Relaxed point defects in TiSnO4 (P-421m)

Each is one defect in a periodic cell, named by the atoms that it adds and removes. Nearby atoms may have rearranged, and its site needn't be the most stable one. Unless it was free, the lattice is the bulk crystal's, which may come from another functional.

One O vacancy (O63Sn16Ti16, charge +2), loosely relaxed in r2SCAN:
95
Lattice="0 9.3435 -6.1892 9.3435 0 -6.1892 -9.3435 0 -6.1892" pbc="T T T"
O -0.914 7.887 -16.307
Sn 2.333 9.341 -16.266
Sn -2.377 9.302 -16.235
Sn 0.003 6.987 -14.682
O -1.445 5.553 -14.633
O 1.434 8.441 -14.641
O -3.228 8.451 -14.606
Ti 2.492 4.823 -13.308
Ti 6.956 9.291 -13.169
Ti -2.346 4.684 -13.097
O 0.952 6.002 -13.066
O -3.718 6.087 -13.06
O -0.915 7.932 -13.08
O 3.728 7.897 -13.085
O -5.591 7.959 -13.06
Ti -6.992 9.327 -13.098
O -0.849 3.305 -13.016
O -1.462 0.871 -11.658
O -3.249 3.714 -11.68
O 3.179 5.513 -11.68
O -6.067 5.609 -11.69
O -1.408 5.617 -11.679
Ti -0.018 7.008 -11.653
Ti 4.694 7.029 -11.657
O -7.964 8.429 -11.681
O -3.241 8.437 -11.68
O 1.401 8.393 -11.685
O 6.055 8.389 -11.675
Ti -0.197 2.136 -11.647
Ti -4.649 7.026 -11.645
O 0.936 1.509 -10.163
O -0.825 3.269 -10.164
O -3.79 1.423 -10.117
O -5.574 3.23 -10.128
O 3.719 3.222 -10.124
Sn -7.027 4.651 -10.139
Sn -2.335 4.667 -10.077
Sn 7 4.66 -10.075
O -8.447 6.105 -10.128
O -3.762 6.129 -10.125
O 0.888 6.052 -10.126
O 5.527 6.085 -10.116
O -5.55 7.915 -10.124
O -0.871 7.903 -10.123
O 3.75 7.861 -10.115
Sn 2.326 9.334 -10.075
Sn 2.453 4.786 -9.965
O -1.431 0.902 -8.468
Sn -4.692 2.338 -8.492
Sn 4.661 2.331 -8.484
Sn 0.02 2.355 -8.503
O -7.871 3.809 -8.455
O -3.238 3.77 -8.452
O 1.47 3.805 -8.458
O -6.068 5.609 -8.545
Sn -0.004 6.995 -8.484
Sn 4.697 7.031 -8.472
Sn -4.627 7.051 -8.509
O -3.204 8.474 -8.486
O -6.123 0.888 -8.444
O 3.236 0.875 -8.443
O 6.12 3.759 -8.433
O -1.459 5.57 -8.443
O 3.276 5.61 -8.358
O 1.425 8.453 -8.432
Ti -2.313 0.019 -6.919
Ti 2.317 0.006 -6.913
O -3.745 1.42 -6.89
O 0.937 1.409 -6.9
O 5.606 1.373 -6.884
O -5.679 3.286 -6.876
O -0.926 3.27 -6.9
O 3.739 3.258 -6.879
Ti -2.331 4.65 -6.913
Ti 2.336 4.671 -6.889
O -3.781 6.062 -6.896
O 0.925 6.073 -6.88
O -0.962 7.94 -6.885
O -8.372 1.487 -6.825
O -6.06 0.925 -5.489
O -1.386 0.948 -5.509
O 3.27 0.911 -5.492
Ti -4.67 2.311 -5.462
Ti 0.001 2.337 -5.461
Ti 4.669 2.319 -5.46
O -3.285 3.735 -5.496
O 1.393 3.728 -5.518
O -1.422 5.603 -5.492
Ti -0.018 7.003 -5.461
Sn -2.287 0.044 -3.909
O -3.773 1.462 -3.935
O 0.896 1.452 -3.924
O -0.882 3.23 -3.924
Sn 0.028 2.361 -2.28
O -1.425 0.909 -2.237

One Ti vacancy (O64Sn16Ti15, charge -4), loosely relaxed in r2SCAN:
95
Lattice="0 9.3435 -6.1892 9.3435 0 -6.1892 -9.3435 0 -6.1892" pbc="T T T"
O -0.875 7.91 -16.307
Sn 2.337 9.342 -16.251
O -1.497 5.649 -14.668
Sn -0.002 7.009 -14.679
O 1.478 8.394 -14.593
O -3.228 8.453 -14.644
O -1.035 3.372 -13.293
Ti -2.265 4.601 -13.106
O -3.757 6.094 -13.077
O 0.903 6.077 -13.082
O -5.586 7.923 -13.077
O 3.739 7.942 -13.069
O -0.927 7.956 -13.073
Ti 2.256 4.593 -13.049
O -1.469 0.865 -11.694
O -3.303 3.753 -11.674
O 1.472 3.807 -11.693
O -6.081 5.598 -11.679
O -1.417 5.639 -11.673
O 3.29 5.627 -11.659
Ti -4.672 7.008 -11.7
Ti -0.018 6.974 -11.654
Ti 4.672 7.008 -11.663
O -7.926 8.377 -11.673
O -3.263 8.417 -11.679
O 1.403 8.404 -11.672
O 6.053 8.389 -11.658
Sn -2.33 0.006 -10.089
O -3.769 1.462 -10.118
O -5.575 3.223 -10.119
O 3.769 3.211 -10.118
Sn -6.987 4.693 -10.063
Sn -2.338 4.673 -10.062
Sn 2.332 4.668 -10.088
Sn 7.006 4.674 -10.074
O -8.456 6.105 -10.118
O -3.773 6.109 -10.124
O 0.875 6.106 -10.118
O 5.565 6.114 -10.12
O -5.572 7.907 -10.124
O -0.888 7.91 -10.118
O 3.778 7.901 -10.12
Sn -2.357 9.323 -10.064
Sn 2.337 9.342 -10.074
O 0.968 1.368 -9.997
O -0.969 3.3 -9.998
Sn 0 2.336 -8.599
O -6.031 0.84 -8.479
Sn -4.671 2.335 -8.49
Sn 4.67 2.339 -8.49
O -7.894 3.786 -8.463
O 6.031 3.833 -8.478
O -6.097 5.583 -8.46
O 3.228 5.564 -8.455
Sn -4.672 7.008 -8.496
Sn 0.002 7.005 -8.491
Sn 4.672 7.008 -8.495
O -3.246 8.434 -8.46
O 1.495 8.367 -8.479
O -1.459 0.877 -8.427
O 3.286 0.858 -8.404
O -3.287 3.815 -8.403
O 1.457 3.796 -8.429
O -1.478 5.621 -8.404
O -8.308 1.301 -7.104
Ti -2.322 0.014 -6.918
Ti 2.336 -0.001 -6.911
Ti -7.079 0.071 -6.917
Ti 7.088 0.081 -6.859
O -3.723 1.41 -6.884
O 0.93 1.407 -6.885
O 5.603 1.435 -6.893
O -5.604 3.238 -6.892
O -0.93 3.266 -6.885
O 3.723 3.263 -6.884
Ti -2.338 4.672 -6.911
Ti 2.321 4.658 -6.918
O -3.738 6.075 -6.88
O 0.927 6.06 -6.884
O -0.902 7.938 -6.893
O -6.041 0.918 -5.484
O -1.408 0.928 -5.478
O 3.276 0.932 -5.483
Ti -4.705 2.319 -5.465
Ti 0 2.336 -5.486
Ti 4.705 2.354 -5.464
O -3.276 3.74 -5.483
O 1.408 3.745 -5.478
O -1.404 5.612 -5.484
Ti 0.016 7.041 -5.465
O -3.77 1.449 -3.929
O 0.893 1.442 -3.933
O -0.894 3.23 -3.932
O -1.45 0.886 -2.274
Sn 0.001 2.337 -2.264

One Ti vacancy (O64Sn16Ti15, charge -3, atomic moments summing to 0.8 μB), loosely relaxed in r2SCAN:
95
Lattice="0 9.3435 -6.1892 9.3435 0 -6.1892 -9.3435 0 -6.1892" pbc="T T T"
O -0.88 7.906 -16.308
Sn -2.343 9.337 -16.28
Sn 2.351 9.329 -16.256
O -1.493 5.643 -14.665
Sn -0.005 7.006 -14.68
O 1.467 8.409 -14.604
O -3.227 8.453 -14.641
O -1.031 3.368 -13.283
Ti -2.263 4.598 -13.11
Ti 2.256 4.592 -13.055
O -3.753 6.09 -13.075
O 0.906 6.076 -13.081
O -5.59 7.926 -13.076
O 3.735 7.945 -13.073
O -0.928 7.955 -13.074
O -1.469 0.867 -11.686
O -3.294 3.747 -11.667
O 1.469 3.806 -11.686
O -6.081 5.599 -11.681
O -1.41 5.63 -11.667
O 3.293 5.629 -11.669
Ti -4.673 7.009 -11.706
Ti -0.013 6.982 -11.651
Ti 4.673 7.008 -11.661
O -7.933 8.386 -11.667
O -3.264 8.417 -11.681
O 1.403 8.406 -11.675
O 6.05 8.387 -11.668
O -3.773 1.457 -10.119
O -5.573 3.224 -10.118
O 3.773 3.215 -10.119
Sn -6.987 4.693 -10.064
Sn -2.352 4.688 -10.067
Sn 2.345 4.681 -10.09
Sn 7.006 4.674 -10.073
O -8.455 6.108 -10.119
O -3.777 6.114 -10.125
O 0.879 6.109 -10.12
O 5.564 6.115 -10.121
O -5.567 7.902 -10.125
O -0.889 7.908 -10.119
O 3.779 7.899 -10.121
Sn -2.357 9.323 -10.064
Sn 2.337 9.342 -10.073
O 0.958 1.374 -10.004
O -0.962 3.292 -10.006
Sn 0.001 2.336 -8.558
O -6.036 0.842 -8.475
Sn -4.674 2.332 -8.49
Sn 4.673 2.341 -8.49
O -7.894 3.787 -8.461
O 6.036 3.83 -8.475
O -6.098 5.581 -8.458
O 3.228 5.563 -8.451
Sn -4.672 7.008 -8.494
Sn 0.004 7.009 -8.49
Sn 4.672 7.008 -8.491
O -3.246 8.435 -8.458
O 1.492 8.373 -8.475
O -1.454 0.882 -8.441
O 3.271 0.868 -8.415
O -3.271 3.803 -8.416
O 1.453 3.791 -8.442
O -1.467 5.606 -8.416
O -8.312 1.306 -7.095
Ti -2.324 0.014 -6.916
Ti 2.336 0 -6.906
Ti -7.083 0.074 -6.921
Ti 7.089 0.081 -6.866
O -3.724 1.409 -6.885
O 0.931 1.407 -6.884
O 5.604 1.432 -6.892
O -5.604 3.241 -6.891
O -0.93 3.266 -6.885
O 3.724 3.264 -6.885
Ti -2.336 4.672 -6.906
Ti 2.322 4.66 -6.916
O -3.734 6.071 -6.884
O 0.928 6.061 -6.885
O -0.905 7.939 -6.892
O -6.05 0.926 -5.478
O -1.407 0.928 -5.481
O 3.274 0.933 -5.485
Ti -4.699 2.323 -5.462
Ti 0 2.336 -5.473
Ti 4.698 2.349 -5.462
O -3.274 3.739 -5.485
O 1.407 3.744 -5.48
O -1.403 5.609 -5.485
Ti 0.013 7.036 -5.463
O -3.771 1.448 -3.93
O 0.894 1.442 -3.932
O -0.894 3.23 -3.932
O -1.449 0.887 -2.272
Sn 0 2.336 -2.263

One Sn vacancy (O64Sn15Ti16, charge -4), loosely relaxed in r2SCAN:
95
Lattice="0 9.3435 -6.1892 9.3435 0 -6.1892 -9.3435 0 -6.1892" pbc="T T T"
O -0.873 7.918 -16.31
Sn 2.339 9.342 -16.268
Sn -0.005 7.012 -14.681
O -3.25 8.427 -14.66
O -1.452 5.587 -14.646
O 1.456 8.426 -14.633
O -0.947 3.281 -13.126
Ti -2.291 4.615 -13.095
Ti 2.316 4.646 -13.1
O -3.736 6.072 -13.076
O 0.925 6.065 -13.089
O -5.604 7.939 -13.076
O -0.905 7.946 -13.074
O 3.748 7.93 -13.065
O -1.412 0.92 -11.694
O -3.298 3.749 -11.701
O 1.414 3.748 -11.693
O -6.059 5.616 -11.669
O -1.413 5.633 -11.699
O 3.258 5.59 -11.674
Ti -4.673 7.004 -11.698
Ti 0.001 7.012 -11.657
Ti 4.673 7.008 -11.678
O -7.928 8.38 -11.699
O -3.284 8.394 -11.669
O 1.427 8.356 -11.657
O 6.087 8.421 -11.674
Ti 0 2.336 -11.411
O 0.945 1.389 -10.241
O -0.945 3.277 -10.239
Sn -2.323 0.009 -10.063
O -3.758 1.461 -10.121
O -5.561 3.22 -10.117
O 3.759 3.207 -10.121
Sn -6.975 4.701 -10.103
Sn -2.336 4.669 -10.08
Sn 2.326 4.659 -10.061
Sn 7.012 4.668 -10.079
O -8.455 6.117 -10.118
O -3.768 6.105 -10.098
O 0.876 6.094 -10.122
O 5.569 6.109 -10.127
O -5.573 7.906 -10.099
O -0.887 7.894 -10.117
O 3.775 7.901 -10.127
Sn -2.366 9.309 -10.105
Sn 2.333 9.342 -10.079
O -6.088 0.88 -8.457
Sn -4.663 2.33 -8.492
Sn 4.662 2.337 -8.493
O -7.882 3.796 -8.465
O 6.09 3.786 -8.455
O 3.253 5.585 -8.471
Sn -4.671 7.006 -8.483
Sn 0.005 6.996 -8.493
Sn 4.674 7.006 -8.492
O 1.453 8.424 -8.455
O -1.489 0.845 -8.418
O 3.253 0.875 -8.443
O -3.252 3.793 -8.443
O 1.488 3.822 -8.42
O -6.108 5.567 -8.448
O -1.457 5.585 -8.443
O -3.233 8.444 -8.448
Ti -2.235 0.098 -6.991
Ti 2.236 4.568 -6.995
Ti -7.056 0.048 -6.907
Ti 7.034 0.021 -6.912
Ti 2.266 0.056 -6.931
O -8.394 1.387 -6.936
O -3.731 1.43 -6.884
O 5.614 1.411 -6.9
O 3.732 3.239 -6.885
O -5.613 3.257 -6.9
Ti -2.272 4.608 -6.931
O -3.744 6.081 -6.875
O 0.906 6.066 -6.884
O -0.922 7.947 -6.901
O 1.005 1.332 -6.724
O -1.004 3.337 -6.721
Ti 0 2.334 -5.564
O -6.043 0.919 -5.511
O -1.407 0.925 -5.463
O 3.324 0.906 -5.466
Ti -4.656 2.341 -5.466
Ti 4.653 2.32 -5.467
O 1.41 3.743 -5.464
O -3.322 3.761 -5.466
O -1.425 5.657 -5.467
Ti -0.005 6.992 -5.467
O -3.781 1.446 -3.928
O 0.9 1.436 -3.91
O -0.899 3.232 -3.911
O -1.459 0.873 -2.277
Sn 0.001 2.335 -2.302

One interstitial O atom (O65Sn16Ti16, charge -2), loosely relaxed in r2SCAN:
97
Lattice="0 9.3435 -6.1892 9.3435 0 -6.1892 -9.3435 0 -6.1892" pbc="T T T"
O -0.909 7.882 -16.304
Sn -2.347 9.33 -16.259
O -1.462 5.531 -14.659
Sn 0.004 6.979 -14.688
O 1.45 8.445 -14.678
O -3.244 8.441 -14.634
O -0.947 3.267 -13.078
Ti 2.423 4.588 -13.103
Ti -2.333 4.693 -13.11
O -3.729 6.109 -13.055
O 0.918 6.08 -13.068
O -5.627 7.915 -13.072
O -0.951 7.913 -13.098
O 3.724 7.93 -13.089
Ti -7.077 9.303 -13.106
Ti -2.31 9.319 -13.09
Ti 2.308 9.286 -13.124
O -1.422 0.923 -11.668
Ti 0.012 2.329 -11.659
O -3.279 3.717 -11.679
O 1.394 3.724 -11.675
O -6.075 5.561 -11.696
O -1.415 5.592 -11.659
O 3.261 5.607 -11.676
Ti -0.001 6.995 -11.651
O -3.293 8.425 -11.659
O 6.059 8.406 -11.672
Ti -4.699 6.999 -11.645
Ti 4.684 6.984 -11.644
O -7.94 8.411 -11.633
O 1.369 8.398 -11.638
Sn 2.485 0.073 -10.081
O -3.786 1.431 -10.101
O 0.929 1.435 -10.129
O -5.567 3.21 -10.108
O -0.895 3.2 -10.115
O 3.783 3.26 -10.109
Sn 6.925 4.521 -10.08
Sn -2.35 4.638 -10.08
Sn -7.005 4.653 -10.075
Sn 2.33 4.668 -10.078
O -8.451 6.082 -10.128
O -3.781 6.091 -10.121
O 0.871 6.098 -10.12
O 5.562 6.082 -10.123
O -5.688 7.716 -10.124
O -0.96 7.927 -10.13
O 3.778 7.881 -10.12
Sn 2.337 9.338 -10.08
O -6.129 0.875 -8.463
Sn 0.011 2.308 -8.49
Sn 4.69 2.256 -8.547
O -1.457 5.558 -8.467
Sn -4.671 6.989 -8.496
Sn -0.054 7.024 -8.513
Sn 4.674 6.99 -8.488
O 1.406 8.433 -8.488
O -3.249 8.462 -8.454
O -1.445 0.881 -8.448
Sn -4.678 2.306 -8.447
O -7.892 3.759 -8.439
O -3.238 3.76 -8.448
O 1.433 3.768 -8.448
O -6.106 5.533 -8.439
O 3.217 5.566 -8.444
O 5.999 3.87 -8.348
O 3.02 1.046 -8.238
Ti 7.016 0 -6.907
O -8.501 1.372 -6.907
O -3.731 1.376 -6.852
O 0.86 1.366 -6.856
O 5.598 1.383 -6.911
O -5.599 3.272 -6.88
O -0.93 3.266 -6.892
O 3.747 3.261 -6.882
Ti 2.352 4.643 -6.923
Ti -2.329 4.664 -6.899
O -3.729 6.117 -6.902
O 0.915 6.078 -6.897
O -0.949 7.923 -6.872
O -6.231 1.056 -5.741
O -3.361 3.819 -5.601
O -1.375 0.891 -5.519
O 3.26 0.916 -5.481
Ti 0.018 2.32 -5.468
Ti 4.642 2.328 -5.472
O 1.421 3.72 -5.504
O -1.419 5.58 -5.464
Ti 0 6.975 -5.459
Ti -4.608 2.161 -5.31
Sn -2.423 0.103 -3.881
O -4.857 0.754 -3.912
O 0.889 1.443 -3.933
O -3.116 2.099 -3.93
O -0.795 3.303 -3.931
Sn -0.01 2.339 -2.308
O -1.414 0.854 -2.226

One interstitial O atom (O65Sn16Ti16, charge -1, atomic moments summing to 0.9 μB), loosely relaxed in r2SCAN:
97
Lattice="0 9.3435 -6.1892 9.3435 0 -6.1892 -9.3435 0 -6.1892" pbc="T T T"
O -0.905 7.884 -16.304
Sn -2.351 9.33 -16.263
Sn 0.027 6.99 -14.681
O 1.454 8.464 -14.66
O -1.433 5.562 -14.635
O -3.246 8.433 -14.638
O -0.968 3.261 -13.082
Ti 2.414 4.587 -13.098
Ti -2.329 4.675 -13.095
O -3.764 6.083 -13.068
O 0.932 6.074 -13.059
O -5.631 7.936 -13.061
O -0.904 7.94 -13.102
O 3.713 7.929 -13.076
Ti -7.06 9.312 -13.118
Ti -2.314 9.275 -13.105
Ti 2.315 9.316 -13.115
O -1.422 0.921 -11.668
Ti 0.008 2.316 -11.653
O -3.282 3.741 -11.666
O 1.386 3.72 -11.677
O -6.089 5.571 -11.686
O -1.418 5.616 -11.656
O 3.268 5.582 -11.667
Ti -4.678 6.965 -11.657
Ti 0.01 6.969 -11.651
O -3.193 8.291 -11.735
O -7.966 8.407 -11.668
O 1.392 8.416 -11.675
O 6.052 8.409 -11.676
Ti 4.675 6.999 -11.649
Sn 2.397 0.038 -10.1
O -3.794 1.431 -10.101
O 0.886 1.432 -10.118
O -5.576 3.211 -10.097
O -0.908 3.22 -10.121
O 3.757 3.187 -10.097
Sn -7.019 4.651 -10.072
Sn -2.35 4.66 -10.066
Sn 2.329 4.65 -10.077
Sn 6.977 4.65 -10.066
O -8.449 6.098 -10.126
O -3.802 6.097 -10.11
O 0.883 6.102 -10.12
O 5.559 6.122 -10.12
O -5.663 7.795 -10.125
O -0.931 7.914 -10.125
O 3.76 7.892 -10.117
O -6.136 0.881 -8.454
O -1.451 0.879 -8.456
Sn -0.02 2.324 -8.493
Sn 4.669 2.381 -8.45
O -1.457 5.562 -8.452
Sn -4.698 6.999 -8.49
Sn -0.045 7.019 -8.504
Sn 4.647 6.999 -8.485
O 1.408 8.44 -8.478
O 3.206 0.934 -8.407
Sn -4.677 2.308 -8.448
O -7.91 3.76 -8.44
O -3.241 3.765 -8.437
O 1.427 3.763 -8.447
O 6.017 3.94 -8.369
O -6.121 5.538 -8.439
O 3.217 5.55 -8.449
O -3.261 8.453 -8.443
Ti 7.007 0.017 -6.917
O -8.491 1.383 -6.908
O -3.74 1.367 -6.865
O 0.901 1.391 -6.882
O 5.613 1.42 -6.885
O -5.6 3.252 -6.871
O -0.947 3.262 -6.888
Ti -2.354 4.663 -6.9
Ti 2.294 4.677 -6.911
O -3.75 6.095 -6.895
O 0.916 6.078 -6.902
O -0.957 7.925 -6.875
O 3.716 3.267 -6.85
O -6.269 1.038 -5.618
O -1.423 0.918 -5.489
O 3.264 0.926 -5.496
Ti -0.02 2.311 -5.468
O 1.384 3.733 -5.495
O -3.308 3.789 -5.527
O -1.415 5.598 -5.478
Ti -0.022 7.005 -5.457
Ti 4.648 2.337 -5.44
Ti -4.584 2.194 -5.347
O -4.509 0.626 -4.263
Sn -2.408 0.02 -3.896
Sn 2.328 0.002 -3.894
O 0.882 1.447 -3.94
O -0.878 3.259 -3.927
O -3.227 2.032 -3.741
Sn -0.024 2.332 -2.307
O -1.408 0.823 -2.238

One interstitial Ti atom (O64Sn16Ti17, charge +4), loosely relaxed in r2SCAN:
97
Lattice="0 9.3435 -6.1892 9.3435 0 -6.1892 -9.3435 0 -6.1892" pbc="T T T"
O -0.756 8.071 -16.462
Sn -2.455 9.326 -16.222
O -1.48 5.665 -14.666
Sn -0.015 7.1 -14.68
O 1.477 8.479 -14.655
O -3.198 8.377 -14.612
O -0.902 3.322 -13.153
Ti 2.367 4.735 -13.163
Ti -6.718 9.332 -13.177
Ti -2.368 4.76 -13.124
O -3.753 6.061 -13.052
O 0.93 6.084 -13.106
O -5.535 7.942 -13.106
O -0.914 7.976 -13.059
O 3.774 7.965 -13.091
Ti 0.004 0.008 -11.819
O -3.213 3.724 -11.676
O 1.42 3.781 -11.665
O -6.121 5.636 -11.672
O -1.358 5.58 -11.688
O 3.233 5.641 -11.687
Ti 0.042 7.016 -11.661
Ti 4.632 6.98 -11.651
O -3.27 8.401 -11.68
O 1.439 8.392 -11.689
O 6.078 8.42 -11.681
O -1.532 1.043 -11.64
Ti -0.071 2.763 -11.63
Ti -4.666 6.974 -11.596
O -7.804 8.315 -11.638
O 0.764 1.287 -10.275
O 3.793 3.276 -10.153
O 5.56 6.085 -10.153
O -3.831 1.452 -10.09
O -5.535 3.26 -10.116
Sn -7.014 4.618 -10.075
Sn 6.997 4.648 -10.059
Sn -2.319 4.742 -10.081
Sn 2.356 4.716 -10.06
O -3.8 6.099 -10.116
O 0.893 6.128 -10.113
O -5.505 7.908 -10.092
O -0.883 7.935 -10.128
O 3.809 7.919 -10.108
Sn 2.337 9.338 -10.092
Sn 2.468 0.035 -10.032
O -0.855 3.309 -10.043
O -8.476 6.052 -10.044
O -1.468 0.883 -8.465
O -6.123 0.959 -8.464
Sn 0.026 2.262 -8.488
Sn -4.664 2.391 -8.464
Sn 4.65 2.404 -8.512
O 1.492 3.697 -8.475
O -3.209 3.802 -8.475
O -6.127 5.559 -8.47
Sn -4.675 6.971 -8.465
Sn 4.703 6.955 -8.512
Sn 0.012 7.067 -8.505
O -3.214 8.401 -8.466
O 3.205 0.985 -8.422
O -7.863 3.702 -8.422
O 6.116 3.797 -8.424
O 3.234 5.564 -8.422
O -1.474 5.659 -8.424
O 1.479 8.483 -8.413
Ti 6.723 0.027 -6.99
Ti -2.358 4.626 -6.978
O 0.909 6.039 -6.965
Ti -2.343 0 -6.89
Ti 2.349 0.016 -6.89
O -3.766 1.396 -6.903
O 0.924 1.387 -6.867
O 5.542 1.418 -6.917
O -5.587 3.313 -6.868
O -0.922 3.279 -6.918
O 3.761 3.3 -6.862
Ti 2.377 4.6 -6.93
O -3.749 6.048 -6.869
O -8.55 1.286 -6.761
O -0.791 8.075 -6.761
O -6.072 0.941 -5.493
O -1.432 0.969 -5.502
O 3.278 0.959 -5.49
Ti -0.038 2.344 -5.472
Ti -4.624 2.382 -5.462
O -3.226 3.72 -5.498
O 1.365 3.783 -5.495
O -1.413 5.579 -5.478
Ti 4.676 2.383 -5.405
Ti 0.08 6.597 -5.441
Sn -2.33 0.024 -3.906
O -3.802 1.442 -3.92
O 0.89 1.427 -3.94
O -0.888 3.232 -3.924
Sn -0.006 2.293 -2.317
O -1.472 0.877 -2.225

One interstitial Sn atom (O64Sn17Ti16, charge +4), loosely relaxed in r2SCAN:
97
Lattice="0 9.3435 -6.1892 9.3435 0 -6.1892 -9.3435 0 -6.1892" pbc="T T T"
O -0.787 8.041 -16.371
Sn -2.453 9.282 -16.225
Sn 2.462 9.272 -16.206
O -1.525 5.622 -14.655
Sn -0.02 6.976 -14.665
O 1.533 8.304 -14.591
O -3.195 8.375 -14.593
Ti -2.571 4.641 -13.169
Ti 2.527 4.644 -13.166
Ti 6.757 9.318 -13.153
O -0.892 3.404 -13.142
O -3.777 6.043 -13.075
O -5.51 7.931 -13.07
O -0.875 7.958 -13.087
O 3.804 7.967 -13.07
Ti 2.36 9.329 -13.127
O 0.779 5.816 -12.93
Sn 0.094 0.463 -11.775
Ti -0.068 4.237 -11.777
O -3.256 3.711 -11.671
O 1.624 3.651 -11.652
O -6.096 5.623 -11.675
O -1.448 5.602 -11.663
O 3.259 5.626 -11.689
O 1.448 8.348 -11.683
O 6.088 8.329 -11.678
O -7.839 8.387 -11.657
O -3.208 8.372 -11.663
O -1.728 1.036 -11.643
Ti -4.633 6.999 -11.606
Ti 4.684 6.955 -11.644
Ti -0.001 7.187 -11.628
O -0.773 3.444 -10.167
O 0.8 5.955 -10.182
O 0.89 1.232 -10.09
O -3.854 1.394 -10.118
O -5.521 3.259 -10.103
O 3.851 3.251 -10.124
Sn -7.005 4.64 -10.086
Sn 7.031 4.636 -10.081
O 5.544 6.039 -10.124
O -8.483 6.059 -10.094
O -3.82 6.07 -10.1
O -5.472 7.88 -10.093
O -0.829 7.941 -10.086
O 3.828 7.91 -10.132
Sn 2.344 9.312 -10.084
Sn -2.401 4.681 -10.031
Sn 2.441 4.704 -10.038
Sn 0.019 2.33 -8.579
O -6.039 0.886 -8.498
O -1.503 0.946 -8.478
Sn -4.622 2.335 -8.488
Sn 4.637 2.327 -8.491
O 1.526 3.714 -8.465
O 6.111 3.724 -8.465
O -6.141 5.6 -8.46
Sn 0.044 7.009 -8.468
Sn 4.687 6.988 -8.514
O 1.574 8.335 -8.461
O -3.179 8.378 -8.482
O 3.221 0.894 -8.42
O -7.837 3.736 -8.439
O -3.169 3.725 -8.43
O 3.23 5.596 -8.41
O -1.491 5.653 -8.413
Sn -4.647 6.969 -8.45
O -8.29 1.288 -7.068
Ti -6.697 0.016 -6.999
Ti -2.333 0.044 -6.913
O -3.758 1.355 -6.884
O 0.917 1.354 -6.931
O 5.505 1.353 -6.907
O -5.526 3.267 -6.898
O -0.879 3.285 -6.935
O 3.778 3.285 -6.881
Ti -2.287 4.617 -6.941
Ti 2.372 4.618 -6.91
O -3.758 6.001 -6.876
O 0.902 6.019 -6.891
O -0.783 8.124 -6.767
O -6.04 0.912 -5.469
O -1.399 0.937 -5.503
O 3.23 0.948 -5.486
Ti 0.051 2.301 -5.499
O -3.208 3.681 -5.494
O 1.433 3.706 -5.497
O -1.421 5.617 -5.483
Ti -4.595 2.33 -5.416
Ti 4.613 2.315 -5.411
Ti 0.01 6.784 -5.449
O 0.883 1.392 -3.953
Sn -2.292 0.034 -3.884
O -3.79 1.402 -3.908
O -0.855 3.226 -3.943
Sn 0.019 2.327 -2.31
O -1.482 0.925 -2.202

One interstitial Sn atom (O64Sn17Ti16, charge +2), loosely relaxed in r2SCAN:
97
Lattice="0 9.3435 -6.1892 9.3435 0 -6.1892 -9.3435 0 -6.1892" pbc="T T T"
O -0.646 8.113 -16.268
Sn 1.383 9.009 -16.31
O -1.453 5.545 -14.652
Sn -0.096 6.945 -14.584
O -3.21 8.455 -14.646
O 1.318 8.405 -14.37
O -0.932 3.268 -13.095
Ti -2.281 4.652 -13.053
Ti 2.28 4.761 -13.112
O -3.669 6.089 -13.097
O -5.582 7.905 -13.054
O 3.779 7.898 -13.084
O 0.919 6.073 -13.041
O -1.042 7.918 -12.997
O -8.059 8.336 -12.02
O -1.377 0.91 -11.706
Ti 0.047 2.398 -11.687
O -3.276 3.746 -11.705
O 1.426 3.746 -11.662
O -6.074 5.551 -11.704
O -1.353 5.584 -11.702
O 3.29 5.591 -11.684
Ti -4.659 6.808 -11.691
O 1.406 8.423 -11.662
Ti 4.674 7.04 -11.617
Ti 0.016 7.096 -11.624
O 6.103 8.413 -11.63
O -3.516 8.586 -11.496
Sn -2.315 0.033 -10.065
O -3.725 1.479 -10.115
O 0.757 1.536 -10.11
O -0.914 3.236 -10.111
O 3.782 3.233 -10.106
O -5.563 3.254 -10.122
Sn -7.014 4.701 -10.059
Sn -2.285 4.651 -10.098
Sn 2.338 4.715 -10.073
Sn 7.006 4.653 -10.059
O -3.673 6.056 -10.123
O 0.896 6.124 -10.114
O 5.578 6.105 -10.109
O -8.417 6.23 -10.101
O -5.592 7.495 -10.082
O -0.909 7.87 -10.11
O 3.785 7.881 -10.119
Sn 2.352 9.34 -10.105
O -6.079 0.888 -8.514
Sn -4.668 2.341 -8.521
O -7.935 3.828 -8.451
O 1.454 3.766 -8.464
Sn 0.028 7.027 -8.5
Sn 4.683 7.006 -8.491
O -3.382 8.547 -8.538
O 1.453 8.464 -8.503
O -1.447 0.902 -8.396
Sn -0.058 2.402 -8.447
Sn 4.697 2.478 -8.39
O -3.225 3.796 -8.433
O 6.133 3.81 -8.431
O -6.088 5.526 -8.411
O 3.253 5.542 -8.426
O -1.398 5.552 -8.446
Sn -4.548 6.855 -8.441
O 3.402 0.894 -8.334
Ti -6.964 0 -6.995
Ti 2.421 0.005 -6.963
O -5.6 3.345 -6.967
Ti -2.286 4.671 -6.991
Ti 7.01 0.024 -6.886
Ti -2.424 0.08 -6.91
O -8.373 1.447 -6.89
O 5.647 1.44 -6.854
O -3.689 1.496 -6.904
O 0.974 1.458 -6.895
Ti 2.319 4.592 -6.941
O 0.899 5.996 -6.922
O -1.04 7.856 -6.932
O -0.934 3.299 -6.837
O 3.707 3.27 -6.826
O -3.656 6.065 -6.821
O -5.946 1.037 -5.746
Ti -4.714 2.627 -5.558
Ti -0.038 6.85 -5.57
O -1.398 0.923 -5.497
O 3.309 0.921 -5.465
O -3.248 3.767 -5.483
O 1.383 3.77 -5.453
Ti 0.061 2.308 -5.444
Ti 4.685 2.306 -5.411
O -1.403 5.596 -5.43
Sn -5.336 0.104 -4.048
Sn -2.218 0.023 -3.866
O 0.9 1.445 -3.933
O -3.811 1.455 -3.875
O -0.922 3.192 -3.929
Sn 0.019 2.349 -2.306
O -1.407 0.878 -2.227
